Relaxed point defects in Cu3MgFe2O8 (R-3m)

Each is one defect in a periodic cell, named by the atoms that it adds and removes. Nearby atoms may have rearranged, and its site needn't be the most stable one. Unless it was free, the lattice is the bulk crystal's, which may come from another functional.

One O vacancy (Cu18Fe12Mg6O47, net moment 30.5 μB), relaxed in r2SCAN:
83
Lattice="2.9227 -1.6874 9.5353 2.9227 8.4372 -4.7677 -8.7682 5.0623 0" pbc="T T T"
O 1.534 7.655 -3.482
O -2.966 10.058 -3.531
Cu 2.913 6.784 -2.398
Cu -4.407 9.303 -2.431
Cu -1.471 9.303 -2.418
O -4.309 5.878 -1.308
O -1.521 5.891 -1.287
O 1.552 5.92 -1.291
O -5.845 8.544 -1.313
O -2.931 8.463 -1.257
O 0.024 8.533 -1.292
O -4.486 10.981 -1.292
O 0.031 3.402 -1.22
Fe -5.831 6.777 -0.707
Fe 0.011 6.772 -0.668
Mg -0.011 0.006 -0.001
Mg -2.927 5.07 -0.028
Mg 2.918 5.071 -0.025
Fe -5.88 3.395 0.644
Fe -0.008 3.356 0.64
Fe -2.937 8.436 0.607
O -3.077 1.777 1.141
O -5.737 6.83 1.115
O -1.542 4.244 1.238
O 1.524 4.236 1.244
O -4.348 4.289 1.237
O -2.904 6.679 1.236
O 0.004 6.746 1.188
O -4.443 9.326 1.242
O -1.433 9.334 1.239
O -0.017 1.594 1.286
O -7.407 4.277 1.286
O 2.918 6.616 1.286
Cu -2.947 3.372 2.349
Cu -4.415 5.915 2.337
Cu -1.461 5.897 2.348
Cu -5.858 8.415 2.345
Cu -1.462 0.844 2.368
Cu 1.427 0.835 2.37
Cu 1.445 5.867 2.376
Cu -0.044 8.448 2.367
Cu -4.383 10.946 2.388
O 1.495 2.446 3.477
O -4.345 2.509 3.479
O -1.533 2.462 3.475
O 2.915 5.022 3.547
O -5.907 5.144 3.476
O -2.949 5.056 3.511
O -0.017 5.121 3.481
O -4.476 7.539 3.455
O -1.4 7.542 3.46
O 1.378 7.545 3.462
O -2.933 10.201 3.502
Fe -5.872 3.39 4.112
Fe -0.013 3.354 4.1
Fe -2.939 8.411 4.061
Mg -2.949 1.702 4.741
Mg 2.913 1.687 4.743
Mg -0.009 6.749 4.74
Fe -2.929 5.075 5.375
Fe 2.935 5.079 5.408
Fe -0.014 0.008 5.911
O -2.938 8.303 5.882
O -1.601 0.924 6.045
O -2.955 3.323 6.007
O 2.939 3.312 6.012
O -5.857 3.381 5.977
O 0.005 3.373 5.956
O -4.453 5.934 6.01
O -1.391 5.925 6.003
O 1.399 5.963 6.006
O 1.575 0.915 6.053
Cu -4.406 2.544 7.139
Cu -1.492 2.564 7.135
Cu 1.486 2.565 7.144
Cu 0.008 5.067 7.116
Cu -4.371 7.616 7.113
Cu -5.826 5.072 7.156
O 0 1.784 8.23
O 1.515 -0.875 8.269
O -2.963 1.71 8.318
O -4.456 4.189 8.27
Fe -0.034 0.019 8.851
